Relaxed surfaces of CoNiTe4 (P2/m)

Miller indices refer to the conventional cell with roughly a = 5.4 Å, b = 3.9 Å, c = 6.3 Å, beta = 90.2°. A slab's termination, or an adsorbate's site, needn't be the most stable one. Unless it was free, the lattice is the bulk crystal's, which may come from another functional.

A (110) slab (3 Co, 3 Ni and 12 Te atoms, net moment 4.5 μB), relaxed in r2SCAN:
18
Lattice="6.389 0 0 -0.0064 6.6856 0 0 0 22.0372" pbc="T T F"
Te 5.441 1.952 7.099
Te 4.021 5.341 7.081
Co 6.252 4.288 7.943
Ni 3.243 0.967 7.996
Te 2.312 3.407 8.321
Te 0.835 0.078 8.394
Te 4.073 0.927 10.39
Te 5.534 4.295 10.39
Co 0 0 11.019
Ni 3.191 3.343 11.019
Te 0.848 2.391 11.647
Te 2.31 5.758 11.647
Te 5.547 6.607 13.643
Te 4.071 3.278 13.716
Ni 3.139 5.719 14.041
Co 0.13 2.397 14.094
Te 0.941 4.733 14.938
Te 2.361 1.345 14.956

A (110) slab with F added as an adsorbate (3 Co, 1 F, 3 Ni and 12 Te atoms, net moment 4 μB), relaxed in r2SCAN with the first 10 atoms held:
19
Lattice="6.389 0 0 -0.0064 6.6856 0 0 0 22.0372" pbc="T T F"
Te 5.441 1.952 5.849
Te 4.021 5.341 5.831
Ni 3.243 0.967 6.746
Co 6.252 4.288 6.693
Te 0.835 0.078 7.144
Te 2.312 3.407 7.071
Te 4.073 0.927 9.14
Te 5.534 4.295 9.14
Co 0 0 9.769
Ni 3.191 3.343 9.769
Te 2.309 5.759 10.363
Te 0.835 2.393 10.47
Te 5.564 6.595 12.328
Te 4.056 3.283 12.365
Ni 3.15 5.722 12.739
Co 0.114 2.373 12.864
Te 2.408 1.357 13.66
Te 0.962 4.763 13.651
F 5.943 2.181 14.601

A (110) slab with F added as an adsorbate (3 Co, 1 F, 3 Ni and 12 Te atoms, net moment 5.6 μB), relaxed in r2SCAN with the first 10 atoms held:
19
Lattice="6.389 0 0 -0.0064 6.6856 0 0 0 22.0372" pbc="T T F"
Te 5.441 1.952 5.849
Te 4.021 5.341 5.831
Ni 3.243 0.967 6.746
Co 6.252 4.288 6.693
Te 0.835 0.078 7.144
Te 2.312 3.407 7.071
Te 4.073 0.927 9.14
Te 5.534 4.295 9.14
Co 0 0 9.769
Ni 3.191 3.343 9.769
Te 0.84 2.385 10.38
Te 2.312 5.775 10.452
Te 5.571 6.64 12.317
Te 4.031 3.21 12.355
Co 0.059 2.389 12.794
Ni 3.098 5.707 12.895
Te 2.269 1.468 13.699
Te 0.759 4.713 13.678
F 3.753 5.512 14.612
